Relaxed structures from a DFT study of Mo on Si's site at the Si core of the basal 90° Shockley partial in SiC (P63mc)

They can include metastable forms and reference structures, such as a clean host or a free molecule. Learned potentials proposed many of the starting structures, and made any amorphous part.

The defect in the dipole's cell (C448MoSi447, net moment 2 μB), relaxed in r2SCAN:
896
Lattice="19.5527 -20.1928 -1.5565 17.7566 20.1928 1.5522 0 0 12.3107" pbc="T T T"
Si 8.973 -2.387 -0.185
C 8.888 -5.505 -0.063
C 17.59 -17.961 -0.013
Si 19.379 -17.34 -0.009
C 19.46 -15.447 -0.01
Si 15.947 -14.789 -0.011
Si 21.247 -14.823 -0.012
C 15.973 -12.9 -0.011
C 21.285 -12.921 -0.014
Si 14.207 -12.274 -0.011
Si 19.513 -12.288 -0.012
Si 24.853 -12.309 -0.02
C 14.203 -10.401 -0.012
C 19.518 -10.396 -0.012
C 24.864 -10.397 -0.015
Si 12.427 -9.791 -0.014
Si 17.74 -9.766 -0.011
Si 23.079 -9.76 -0.013
Si 28.432 -9.756 -0.016
C 12.408 -7.917 -0.019
C 17.715 -7.874 -0.011
C 23.065 -7.853 -0.01
C 28.441 -7.823 -0.009
Si 8.881 -7.355 -0.035
Si 14.167 -7.283 -0.012
Si 19.482 -7.243 -0.01
Si 24.845 -7.209 -0.011
Si 30.236 -7.2 -0.018
C 14.125 -5.406 -0.009
C 19.426 -5.353 -0.009
C 24.802 -5.307 -0.008
C 30.265 -5.284 -0.024
Si 10.642 -4.888 -0.019
Si 5.41 -4.813 -0.021
Si 15.868 -4.749 -0.007
Si 21.188 -4.71 -0.011
Si 32.09 -4.683 -0.015
Si 26.583 -4.645 -0.004
C 10.651 -3.056 -0.009
C 5.493 -2.927 -0.019
C 15.767 -2.857 0
C 21.069 -2.814 -0.014
C 26.435 -2.753 -0.033
C 32.199 -2.779 -0.029
Si 13.984 -2.254 0.003
Si 3.794 -2.238 0.01
Si 19.253 -2.199 -0.007
Si 24.584 -2.127 -0.014
Si 30.423 -2.089 -0.039
C 13.781 -0.366 0.027
C 19.048 -0.313 -0.003
C 36.022 -0.301 -0.006
C 4.06 -0.346 0.071
Si 5.936 0.243 0.122
Si 11.989 0.229 0.07
Si 27.195 0.512 0.389
Si 9.405 0.205 1.201
C 8.072 -3.029 1.363
Si 25.086 0.51 1.411
C 8.968 2.096 1.413
C 20.239 -17.979 1.534
C 22.124 -15.465 1.529
C 16.813 -15.428 1.528
Si 23.923 -14.85 1.521
Si 18.59 -14.806 1.528
C 13.327 -12.879 1.529
C 18.625 -12.911 1.527
C 23.955 -12.938 1.521
Si 16.858 -12.279 1.527
Si 22.178 -12.297 1.525
C 11.548 -10.411 1.527
C 16.858 -10.397 1.527
C 22.188 -10.397 1.527
C 27.539 -10.405 1.522
Si 9.771 -9.809 1.524
Si 15.082 -9.776 1.527
Si 20.405 -9.764 1.528
Si 25.76 -9.753 1.524
C 9.763 -7.944 1.511
C 15.059 -7.893 1.526
C 20.383 -7.865 1.529
C 25.759 -7.827 1.528
Si 11.527 -7.326 1.526
Si 16.819 -7.257 1.529
Si 22.157 -7.231 1.529
Si 27.547 -7.175 1.533
C 6.257 -5.458 1.515
C 11.506 -5.465 1.529
C 16.765 -5.372 1.531
C 22.104 -5.337 1.53
C 27.548 -5.225 1.543
Si 8.029 -4.878 1.457
Si 13.238 -4.787 1.529
Si 18.518 -4.727 1.531
Si 23.874 -4.684 1.531
Si 29.41 -4.634 1.531
C 2.894 -2.872 1.541
C 13.164 -2.896 1.541
C 18.402 -2.834 1.534
C 23.746 -2.789 1.533
C 29.603 -2.751 1.53
Si 6.374 -2.358 1.526
Si 11.393 -2.311 1.526
Si 16.602 -2.217 1.541
Si 21.916 -2.179 1.531
Si 33.137 -2.168 1.527
C 21.684 -0.295 1.53
C 33.378 -0.274 1.502
Si 19.886 0.327 1.54
Si 35.176 0.34 1.525
Si 29.984 0.429 1.529
C 14.38 2.179 1.55
C 19.722 2.22 1.542
Si 5.186 2.797 1.544
Si 10.752 2.759 1.515
Si 16.152 2.822 1.545
Si 21.467 2.863 1.54
Si 31.878 2.909 1.544
C 5.252 4.698 1.535
C 10.688 4.662 1.53
C 16.067 4.713 1.542
C 21.395 4.747 1.545
C 31.931 4.791 1.544
Si 7.058 5.309 1.508
Si 12.469 5.318 1.539
Si 17.837 5.355 1.543
Si 28.427 5.457 1.549
C 7.078 7.232 1.526
C 12.444 7.229 1.54
C 17.798 7.251 1.543
C 23.118 7.279 1.548
C 28.426 7.321 1.543
Si 10.655 7.857 1.537
Si 16.013 7.871 1.543
Si 21.342 7.885 1.545
Si 26.651 7.913 1.549
C 10.657 9.777 1.541
C 16.007 9.766 1.543
C 21.329 9.763 1.543
C 26.643 9.774 1.539
Si 14.23 10.404 1.543
Si 19.558 10.395 1.543
Si 24.867 10.381 1.54
C 24.865 12.248 1.535
C 14.252 12.311 1.546
C 19.573 12.286 1.544
Si 16.042 12.931 1.546
Si 21.348 12.897 1.542
C 16.1 14.825 1.548
C 21.391 14.779 1.543
Si 17.896 15.45 1.549
Mo 27.602 -2.159 1.582
C 11.154 -0.421 1.592
C 1.352 -0.316 1.551
C 16.386 -0.331 1.558
Si 3.158 0.303 1.568
Si 14.566 0.285 1.582
C 3.359 2.195 1.551
C 30.111 2.313 1.56
C 24.918 2.369 1.553
Si 26.669 2.982 1.605
C 26.667 4.84 1.575
Si 23.147 5.4 1.552
C 18.014 17.346 1.555
Si 16.268 17.996 1.55
C 28.25 -0.165 1.746
C 6.747 -0.523 1.758
C 8.278 -0.527 2.471
Si 8.808 -2.358 2.905
Si 8.881 -7.342 3.045
C 8.877 -5.481 3.02
Si 10.616 -4.832 3.049
C 24.392 -0.244 3.008
C 30.854 -0.229 3.028
Si 7.944 2.72 2.971
C 7.956 4.644 3.026
C 17.585 -17.961 3.068
Si 19.375 -17.339 3.07
C 19.457 -15.447 3.068
Si 15.954 -14.779 3.068
Si 21.245 -14.822 3.066
C 15.979 -12.895 3.067
C 21.283 -12.921 3.065
Si 14.209 -12.276 3.069
Si 19.512 -12.288 3.066
Si 24.855 -12.311 3.057
C 14.205 -10.403 3.067
C 19.518 -10.397 3.067
C 24.865 -10.398 3.063
Si 12.43 -9.795 3.065
Si 17.739 -9.767 3.067
Si 23.08 -9.76 3.065
Si 28.432 -9.755 3.062
C 12.415 -7.927 3.06
C 17.714 -7.875 3.068
C 23.067 -7.852 3.067
C 28.44 -7.822 3.071
Si 14.169 -7.284 3.063
Si 19.482 -7.244 3.068
Si 24.847 -7.208 3.068
Si 30.236 -7.2 3.074
C 14.128 -5.407 3.064
C 19.424 -5.355 3.071
C 24.807 -5.304 3.07
C 30.267 -5.285 3.085
Si 5.41 -4.819 3.065
Si 15.868 -4.747 3.07
Si 21.186 -4.711 3.07
Si 32.096 -4.689 3.076
Si 26.589 -4.641 3.102
C 5.499 -2.941 3.073
C 10.574 -2.937 3.056
C 15.764 -2.853 3.077
C 21.063 -2.819 3.072
C 32.218 -2.796 3.089
Si 3.789 -2.248 3.08
Si 13.974 -2.247 3.085
Si 19.25 -2.2 3.074
Si 24.618 -2.127 3.064
Si 30.459 -2.088 3.075
C 13.696 -0.365 3.14
C 3.977 -0.35 3.11
C 19.039 -0.316 3.073
C 36.012 -0.3 3.077
Si 5.769 0.241 3.146
Si 0.513 0.322 3.094
Si 17.241 0.311 3.085
Si 22.542 0.358 3.051
Si 32.591 0.372 3.058
C 6.072 2.132 3.067
C 11.661 2.121 3.086
C 17.068 2.205 3.082
C 22.352 2.244 3.082
C 32.726 2.265 3.079
Si 2.493 2.831 3.093
Si 13.452 2.784 3.089
Si 18.823 2.843 3.079
Si 24.073 2.922 3.1
Si 34.498 2.876 3.078
Si 29.289 3.005 3.095
C 13.377 4.683 3.08
C 18.74 4.73 3.081
C 24.032 4.795 3.1
C 29.305 4.856 3.085
Si 9.76 5.281 3.064
Si 15.157 5.336 3.082
Si 20.5 5.372 3.083
Si 25.784 5.441 3.107
Si 31.075 5.44 3.083
C 9.758 7.211 3.074
C 15.122 7.24 3.082
C 20.463 7.261 3.083
C 25.77 7.308 3.091
Si 7.979 7.865 3.069
Si 13.333 7.863 3.081
Si 18.683 7.878 3.082
Si 23.994 7.901 3.086
Si 29.31 7.918 3.083
C 13.332 9.77 3.082
C 18.672 9.765 3.082
C 23.983 9.767 3.08
Si 11.554 10.423 3.08
Si 16.899 10.4 3.082
Si 22.211 10.388 3.081
C 11.569 12.348 3.084
C 16.92 12.298 3.084
C 22.217 12.269 3.08
Si 18.701 12.918 3.084
Si 23.99 12.867 3.074
Si 13.368 12.956 3.083
C 18.757 14.808 3.086
C 13.415 14.857 3.084
Si 20.542 15.427 3.084
Si 15.228 15.47 3.087
C 15.343 17.368 3.088
Si 18.918 17.98 3.095
C 26.451 -2.742 3.186
Si 11.818 0.22 3.187
C 27.538 2.383 3.156
Si 27.903 0.574 3.452
Si 8.341 0.214 4.293
C 8.058 -3.008 4.496
Si 29.991 0.548 4.482
C 8.797 2.082 4.502
C 20.238 -17.977 4.608
C 22.123 -15.463 4.604
C 16.809 -15.433 4.607
Si 18.587 -14.809 4.607
Si 23.922 -14.848 4.596
C 13.323 -12.888 4.607
C 18.624 -12.913 4.606
C 23.954 -12.937 4.596
Si 16.857 -12.28 4.607
Si 22.178 -12.296 4.602
C 11.549 -10.411 4.604
C 16.858 -10.397 4.607
C 22.188 -10.396 4.605
C 27.539 -10.407 4.598
Si 9.772 -9.81 4.599
Si 15.082 -9.774 4.605
Si 20.406 -9.763 4.606
Si 25.759 -9.754 4.603
C 9.763 -7.947 4.584
C 15.058 -7.891 4.604
C 20.386 -7.863 4.607
C 25.757 -7.831 4.607
Si 11.525 -7.324 4.59
Si 16.818 -7.257 4.607
Si 22.161 -7.227 4.607
Si 27.543 -7.181 4.615
C 6.258 -5.464 4.597
C 11.504 -5.459 4.582
C 16.764 -5.372 4.609
C 22.11 -5.331 4.609
C 27.533 -5.251 4.63
Si 8.02 -4.869 4.556
Si 13.244 -4.798 4.603
Si 18.517 -4.727 4.61
Si 23.884 -4.674 4.61
Si 29.338 -4.6 4.604
C 2.897 -2.866 4.621
C 13.178 -2.918 4.612
C 18.4 -2.835 4.613
C 23.765 -2.773 4.615
C 29.336 -2.623 4.594
Si 11.412 -2.364 4.626
Si 6.378 -2.299 4.608
Si 16.603 -2.217 4.617
Si 21.922 -2.176 4.61
Si 33.149 -2.17 4.615
C 1.367 -0.316 4.642
C 16.4 -0.331 4.624
C 21.682 -0.295 4.582
C 33.38 -0.277 4.613
Si 14.591 0.287 4.64
Si 19.884 0.327 4.603
Si 35.174 0.34 4.621
Si 25.117 0.385 4.599
C 3.373 2.189 4.635
C 14.396 2.181 4.623
C 19.717 2.22 4.617
C 24.961 2.282 4.633
C 30.151 2.398 4.626
Si 10.683 2.686 4.598
Si 5.206 2.783 4.628
Si 16.159 2.825 4.621
Si 21.461 2.864 4.618
Si 31.902 2.942 4.62
C 10.655 4.622 4.61
C 5.259 4.688 4.615
C 16.071 4.715 4.62
C 21.393 4.749 4.621
C 31.946 4.813 4.62
Si 7.066 5.296 4.587
Si 12.452 5.298 4.616
Si 17.84 5.356 4.62
Si 23.141 5.412 4.627
Si 28.428 5.448 4.633
C 7.081 7.224 4.603
C 12.436 7.218 4.617
C 17.799 7.252 4.621
C 23.115 7.287 4.624
C 28.426 7.316 4.624
Si 10.653 7.858 4.614
Si 16.014 7.871 4.62
Si 21.34 7.888 4.622
Si 26.651 7.912 4.627
C 10.657 9.777 4.618
C 16.007 9.766 4.62
C 21.327 9.765 4.62
C 26.643 9.772 4.616
Si 14.23 10.407 4.62
Si 19.557 10.396 4.621
Si 24.868 10.382 4.617
C 14.252 12.314 4.622
C 19.572 12.286 4.622
C 24.866 12.253 4.612
Si 16.042 12.932 4.623
Si 21.347 12.897 4.62
C 16.099 14.826 4.625
C 21.39 14.778 4.621
Si 17.896 15.452 4.626
C 18.013 17.35 4.633
Si 16.264 17.997 4.631
Si 27.36 -2.058 4.689
C 6.596 -0.403 4.687
Si 3.186 0.298 4.667
Si 26.672 2.974 4.678
C 26.664 4.834 4.651
C 11.023 -0.534 4.836
C 26.896 -0.227 4.793
C 9.482 -0.555 5.513
Si 8.973 -2.387 5.97
C 17.586 -17.963 6.143
Si 19.377 -17.341 6.147
C 19.459 -15.448 6.145
Si 15.942 -14.794 6.145
Si 21.247 -14.824 6.144
C 15.971 -12.904 6.144
C 21.284 -12.921 6.142
Si 14.206 -12.274 6.144
Si 19.512 -12.288 6.144
Si 24.853 -12.309 6.135
C 14.203 -10.401 6.143
C 19.518 -10.396 6.144
C 24.864 -10.398 6.141
Si 12.427 -9.791 6.142
Si 17.74 -9.766 6.145
Si 23.082 -9.756 6.143
Si 28.433 -9.76 6.139
C 12.408 -7.917 6.137
C 17.715 -7.874 6.145
C 23.071 -7.845 6.145
C 28.442 -7.832 6.146
Si 8.881 -7.355 6.121
Si 14.167 -7.283 6.143
Si 19.483 -7.242 6.146
Si 24.854 -7.198 6.146
Si 30.235 -7.203 6.137
C 8.888 -5.505 6.092
C 14.124 -5.406 6.146
C 19.426 -5.353 6.148
C 30.26 -5.285 6.132
Si 10.642 -4.888 6.136
Si 5.41 -4.814 6.134
Si 15.867 -4.749 6.149
Si 21.188 -4.708 6.147
Si 32.084 -4.686 6.143
C 10.651 -3.056 6.146
C 5.494 -2.927 6.136
C 21.065 -2.814 6.149
C 32.169 -2.78 6.138
Si 30.379 -2.104 6.125
C 24.23 -0.262 6.103
C 30.655 -0.214 6.085
Si 22.485 0.349 6.129
Si 32.509 0.374 6.128
C 11.688 2.122 6.141
Si 7.955 2.724 6.09
C 7.96 4.647 6.125
Si 9.76 5.285 6.144
Si 7.979 7.865 6.145
C 24.822 -5.285 6.151
Si 26.614 -4.618 6.187
C 15.766 -2.857 6.155
Si 13.983 -2.254 6.158
Si 3.795 -2.239 6.166
Si 19.251 -2.199 6.152
Si 24.626 -2.118 6.168
C 13.781 -0.366 6.182
C 4.06 -0.346 6.226
C 19.048 -0.313 6.154
C 36.023 -0.302 6.152
Si 11.989 0.229 6.226
Si 0.509 0.323 6.169
Si 17.235 0.311 6.166
C 6.103 2.141 6.183
C 17.065 2.204 6.163
C 22.345 2.244 6.152
C 32.706 2.259 6.157
C 27.518 2.354 6.229
Si 2.491 2.834 6.167
Si 13.464 2.796 6.153
Si 18.823 2.84 6.159
Si 24.067 2.931 6.155
Si 29.273 2.949 6.178
Si 34.489 2.87 6.159
C 13.381 4.689 6.155
C 18.74 4.728 6.16
C 24.028 4.8 6.16
C 29.295 4.822 6.17
Si 15.16 5.339 6.156
Si 20.501 5.371 6.161
Si 25.783 5.441 6.183
Si 31.066 5.427 6.161
C 9.759 7.213 6.151
C 15.124 7.241 6.158
C 20.463 7.26 6.161
C 25.769 7.308 6.168
Si 13.334 7.861 6.155
Si 18.683 7.877 6.16
Si 23.994 7.9 6.164
Si 29.31 7.92 6.16
C 13.334 9.767 6.157
C 18.672 9.764 6.16
C 23.983 9.767 6.157
Si 11.556 10.417 6.158
Si 16.899 10.399 6.16
Si 22.211 10.388 6.159
C 11.575 12.335 6.162
C 16.92 12.298 6.162
C 22.217 12.268 6.158
Si 18.701 12.918 6.161
Si 23.991 12.864 6.153
Si 13.371 12.951 6.164
C 13.422 14.85 6.168
C 18.756 14.809 6.164
Si 20.542 15.429 6.163
Si 15.231 15.468 6.167
C 15.351 17.365 6.173
Si 18.92 17.98 6.175
C 26.557 -2.683 6.258
Si 5.936 0.243 6.278
Si 27.172 0.538 6.527
Si 9.405 0.205 7.357
C 8.073 -3.029 7.518
Si 8.029 -4.878 7.612
Si 25.078 0.531 7.56
C 8.968 2.096 7.568
C 20.239 -17.979 7.688
C 22.124 -15.466 7.684
C 16.81 -15.431 7.683
Si 23.923 -14.85 7.677
Si 18.588 -14.808 7.683
C 13.326 -12.882 7.684
C 18.624 -12.912 7.682
C 23.955 -12.939 7.676
Si 16.857 -12.281 7.682
Si 22.179 -12.295 7.68
C 11.548 -10.411 7.682
C 16.858 -10.398 7.682
C 22.189 -10.395 7.681
C 27.539 -10.408 7.677
Si 9.771 -9.809 7.679
Si 15.082 -9.776 7.682
Si 20.406 -9.763 7.683
Si 25.759 -9.754 7.679
C 9.762 -7.944 7.667
C 15.058 -7.894 7.681
C 20.386 -7.863 7.684
C 25.759 -7.831 7.683
Si 11.527 -7.326 7.681
Si 16.818 -7.257 7.684
Si 22.161 -7.227 7.684
Si 27.548 -7.188 7.688
C 6.257 -5.458 7.671
C 11.505 -5.465 7.684
C 16.764 -5.372 7.687
C 22.109 -5.332 7.686
C 27.555 -5.269 7.699
Si 13.237 -4.787 7.685
Si 18.516 -4.727 7.686
Si 23.882 -4.677 7.687
Si 29.384 -4.654 7.686
C 2.896 -2.872 7.697
C 13.163 -2.896 7.696
C 18.398 -2.834 7.689
C 23.761 -2.783 7.689
C 29.456 -2.756 7.687
Si 6.375 -2.359 7.681
Si 11.393 -2.311 7.681
Si 16.6 -2.217 7.696
Si 21.924 -2.177 7.687
Si 33.123 -2.171 7.682
C 11.154 -0.421 7.747
C 1.354 -0.317 7.707
C 16.386 -0.331 7.714
C 21.687 -0.294 7.686
C 33.371 -0.279 7.658
Si 3.159 0.303 7.723
Si 14.566 0.285 7.738
Si 19.888 0.328 7.695
Si 35.172 0.338 7.681
Si 29.933 0.397 7.681
C 3.359 2.195 7.706
C 14.38 2.179 7.705
C 19.723 2.22 7.697
C 30.088 2.29 7.715
C 24.913 2.383 7.708
Si 5.186 2.797 7.699
Si 10.752 2.758 7.67
Si 16.152 2.822 7.701
Si 21.468 2.863 7.696
Si 31.863 2.896 7.7
C 5.252 4.698 7.69
C 10.688 4.662 7.685
C 16.067 4.713 7.697
C 21.396 4.748 7.701
C 26.666 4.845 7.731
C 31.924 4.782 7.699
Si 7.058 5.309 7.663
Si 12.47 5.317 7.694
Si 17.837 5.355 7.698
Si 23.147 5.401 7.707
Si 28.427 5.458 7.705
C 7.078 7.231 7.681
C 12.444 7.228 7.695
C 17.798 7.25 7.698
C 23.118 7.28 7.703
C 28.426 7.322 7.699
Si 10.655 7.856 7.692
Si 16.013 7.871 7.698
Si 21.342 7.885 7.7
Si 26.651 7.914 7.704
C 10.658 9.774 7.696
C 16.007 9.765 7.699
C 21.329 9.763 7.698
C 26.643 9.775 7.694
Si 14.23 10.404 7.698
Si 19.558 10.395 7.699
Si 24.867 10.381 7.696
C 24.865 12.249 7.69
C 14.253 12.31 7.701
C 19.573 12.286 7.699
Si 16.042 12.93 7.702
Si 21.348 12.897 7.697
C 16.1 14.824 7.705
C 21.391 14.779 7.698
Si 17.896 15.45 7.705
C 18.014 17.346 7.712
Si 16.268 17.996 7.71
Si 27.66 -2.09 7.759
Si 26.665 2.989 7.76
C 6.748 -0.523 7.913
C 28.161 -0.238 7.893
C 8.279 -0.527 8.627
Si 8.808 -2.358 9.061
Si 7.944 2.72 9.127
C 17.584 -17.962 9.22
Si 19.374 -17.34 9.224
C 19.457 -15.447 9.222
Si 15.953 -14.78 9.223
Si 21.245 -14.822 9.221
C 15.978 -12.896 9.223
C 21.283 -12.92 9.219
Si 14.209 -12.276 9.224
Si 19.512 -12.288 9.221
Si 24.855 -12.311 9.213
C 14.205 -10.404 9.222
C 19.518 -10.396 9.221
C 24.865 -10.399 9.218
Si 12.43 -9.796 9.22
Si 17.739 -9.767 9.222
Si 23.082 -9.757 9.22
Si 28.433 -9.76 9.218
C 12.415 -7.927 9.215
C 17.714 -7.875 9.222
C 23.071 -7.846 9.222
C 28.442 -7.832 9.226
Si 8.881 -7.342 9.201
Si 14.169 -7.284 9.218
Si 19.482 -7.243 9.223
Si 24.854 -7.201 9.222
Si 30.235 -7.203 9.23
C 8.877 -5.481 9.175
C 14.127 -5.407 9.219
C 19.424 -5.354 9.225
C 24.824 -5.29 9.222
C 30.262 -5.285 9.239
Si 5.411 -4.819 9.22
Si 10.616 -4.832 9.205
Si 15.867 -4.747 9.226
Si 21.186 -4.71 9.223
Si 32.09 -4.694 9.229
Si 26.616 -4.622 9.223
C 5.499 -2.941 9.228
C 10.574 -2.937 9.211
C 15.762 -2.853 9.233
C 21.059 -2.818 9.22
C 32.188 -2.799 9.234
C 26.564 -2.69 9.212
Si 3.79 -2.248 9.236
Si 13.974 -2.247 9.24
Si 19.248 -2.2 9.226
Si 24.667 -2.123 9.195
Si 30.415 -2.108 9.225
C 19.039 -0.316 9.227
C 36.013 -0.301 9.23
C 24.407 -0.24 9.158
C 30.827 -0.246 9.172
Si 0.513 0.322 9.248
Si 17.241 0.311 9.241
Si 22.55 0.358 9.205
Si 32.573 0.363 9.208
C 6.072 2.132 9.222
C 11.661 2.121 9.241
C 17.068 2.205 9.237
C 22.354 2.245 9.237
C 32.717 2.258 9.233
Si 2.493 2.831 9.248
Si 13.452 2.784 9.245
Si 18.823 2.843 9.234
Si 34.492 2.872 9.232
C 7.956 4.644 9.181
C 13.377 4.683 9.235
C 18.74 4.73 9.236
C 29.302 4.852 9.239
Si 9.76 5.281 9.22
Si 15.157 5.336 9.237
Si 20.5 5.372 9.238
Si 31.072 5.437 9.238
C 9.759 7.21 9.23
C 15.122 7.24 9.237
C 20.463 7.261 9.238
C 25.77 7.308 9.247
Si 7.979 7.864 9.224
Si 13.333 7.862 9.236
Si 18.683 7.877 9.237
Si 23.994 7.901 9.242
Si 29.31 7.918 9.238
C 13.332 9.769 9.238
C 18.672 9.764 9.237
C 23.983 9.767 9.236
Si 11.554 10.421 9.236
Si 16.899 10.399 9.238
Si 22.211 10.388 9.236
C 11.569 12.346 9.239
C 16.92 12.297 9.239
C 22.217 12.269 9.235
Si 18.701 12.917 9.239
Si 23.99 12.867 9.229
Si 13.368 12.953 9.238
C 18.757 14.807 9.242
C 13.414 14.854 9.24
Si 20.542 15.426 9.24
Si 15.226 15.469 9.242
C 15.335 17.367 9.244
Si 18.92 17.979 9.25
C 13.695 -0.365 9.295
C 3.978 -0.35 9.265
Si 5.769 0.241 9.301
Si 11.818 0.22 9.342
C 27.531 2.375 9.307
Si 24.072 2.926 9.258
Si 29.281 3 9.25
C 24.031 4.798 9.257
Si 25.784 5.442 9.264
Si 27.883 0.563 9.603
Si 8.341 0.214 10.448
Si 29.983 0.546 10.632
C 9.763 -7.947 10.74
Si 11.525 -7.324 10.745
C 11.504 -5.459 10.737
Si 8.02 -4.869 10.711
C 8.058 -3.008 10.651
C 23.765 -2.774 10.734
Si 21.923 -2.176 10.749
C 21.685 -0.295 10.735
C 8.797 2.082 10.658
Si 7.066 5.296 10.743
C 20.238 -17.977 10.762
C 22.123 -15.463 10.758
C 16.811 -15.431 10.761
Si 18.589 -14.808 10.762
Si 23.922 -14.848 10.752
C 13.323 -12.888 10.763
C 18.625 -12.912 10.761
C 23.954 -12.937 10.752
Si 16.858 -12.279 10.762
Si 22.179 -12.296 10.757
C 11.549 -10.411 10.759
C 16.858 -10.397 10.761
C 22.188 -10.396 10.758
C 27.539 -10.407 10.754
Si 9.772 -9.81 10.754
Si 15.082 -9.774 10.76
Si 20.406 -9.763 10.76
Si 25.759 -9.754 10.757
C 15.058 -7.891 10.759
C 20.385 -7.863 10.761
C 25.757 -7.832 10.761
Si 16.818 -7.257 10.761
Si 22.161 -7.227 10.761
Si 27.543 -7.182 10.762
C 6.258 -5.464 10.752
C 16.764 -5.372 10.764
C 22.11 -5.331 10.761
C 27.532 -5.254 10.77
Si 13.244 -4.798 10.759
Si 18.517 -4.727 10.764
Si 23.883 -4.675 10.756
Si 29.338 -4.602 10.766
C 2.897 -2.866 10.776
C 13.178 -2.918 10.768
C 18.4 -2.835 10.767
C 29.336 -2.626 10.768
Si 11.412 -2.364 10.781
Si 6.378 -2.299 10.764
Si 16.603 -2.217 10.772
Si 33.149 -2.17 10.757
Si 27.355 -2.068 10.803
C 6.596 -0.403 10.843
C 1.368 -0.317 10.796
C 16.4 -0.331 10.779
C 33.378 -0.278 10.759
Si 3.186 0.298 10.822
Si 14.591 0.287 10.795
Si 19.885 0.327 10.757
Si 35.173 0.34 10.771
Si 25.12 0.384 10.757
C 3.373 2.189 10.79
C 14.396 2.181 10.778
C 19.718 2.219 10.772
C 24.96 2.281 10.789
C 30.148 2.395 10.778
Si 10.683 2.686 10.754
Si 5.206 2.783 10.783
Si 16.159 2.825 10.776
Si 21.461 2.863 10.773
Si 31.899 2.94 10.774
Si 26.672 2.968 10.835
C 10.655 4.621 10.765
C 5.259 4.688 10.77
C 16.071 4.715 10.775
C 21.393 4.749 10.777
C 26.664 4.83 10.806
C 31.945 4.812 10.775
Si 12.453 5.297 10.771
Si 17.84 5.356 10.775
Si 23.141 5.412 10.784
Si 28.427 5.447 10.788
C 7.081 7.224 10.759
C 12.436 7.217 10.773
C 17.799 7.251 10.776
C 23.115 7.287 10.781
C 28.426 7.315 10.779
Si 10.653 7.856 10.769
Si 16.014 7.871 10.775
Si 21.34 7.888 10.778
Si 26.651 7.912 10.783
C 10.658 9.775 10.773
C 16.007 9.766 10.776
C 21.327 9.765 10.776
C 26.643 9.772 10.772
Si 14.23 10.406 10.775
Si 19.557 10.395 10.776
Si 24.868 10.382 10.773
C 14.252 12.313 10.777
C 19.572 12.285 10.777
C 24.866 12.253 10.767
Si 16.042 12.931 10.778
Si 21.347 12.896 10.775
C 16.1 14.825 10.779
C 21.391 14.777 10.777
Si 17.896 15.451 10.781
C 18.013 17.349 10.786
Si 16.265 17.996 10.783
C 11.023 -0.534 10.991
C 26.895 -0.237 10.955
C 9.482 -0.555 11.669
C 30.677 -0.201 12.232
Si 7.955 2.724 12.245
C 24.229 -0.265 12.258
Si 0.508 0.324 12.322
Si 17.235 0.311 12.321
Si 22.484 0.349 12.285
Si 32.52 0.379 12.277
C 6.102 2.141 12.339
C 11.688 2.122 12.297
C 17.065 2.204 12.318
C 22.345 2.244 12.308
C 32.713 2.264 12.31
Si 2.49 2.834 12.322
Si 13.464 2.796 12.308
Si 18.823 2.84 12.314
Si 24.069 2.925 12.313
Si 29.275 2.948 12.334
Si 34.493 2.872 12.313
C 7.96 4.647 12.28
C 13.381 4.689 12.311
C 18.74 4.728 12.315
C 24.029 4.796 12.317
C 29.296 4.821 12.325
Si 9.76 5.285 12.299
Si 15.16 5.339 12.312
Si 20.5 5.371 12.316
Si 25.784 5.438 12.338
Si 31.067 5.427 12.316
C 9.759 7.213 12.307
C 15.124 7.241 12.313
C 20.463 7.26 12.316
C 25.769 7.306 12.324
Si 7.979 7.865 12.301
Si 13.334 7.861 12.311
Si 18.683 7.877 12.315
Si 23.994 7.9 12.319
Si 29.31 7.919 12.316
C 13.334 9.767 12.313
C 18.672 9.764 12.315
C 23.983 9.767 12.313
Si 11.556 10.417 12.313
Si 16.899 10.399 12.315
Si 22.211 10.388 12.314
C 11.575 12.335 12.317
C 16.92 12.298 12.317
C 22.217 12.268 12.313
Si 18.701 12.918 12.317
Si 23.991 12.864 12.308
Si 13.371 12.951 12.318
C 13.422 14.849 12.32
C 18.756 14.809 12.319
Si 20.542 15.429 12.318
Si 15.231 15.468 12.319
C 15.351 17.365 12.32
Si 18.92 17.98 12.329
C 27.519 2.345 12.384
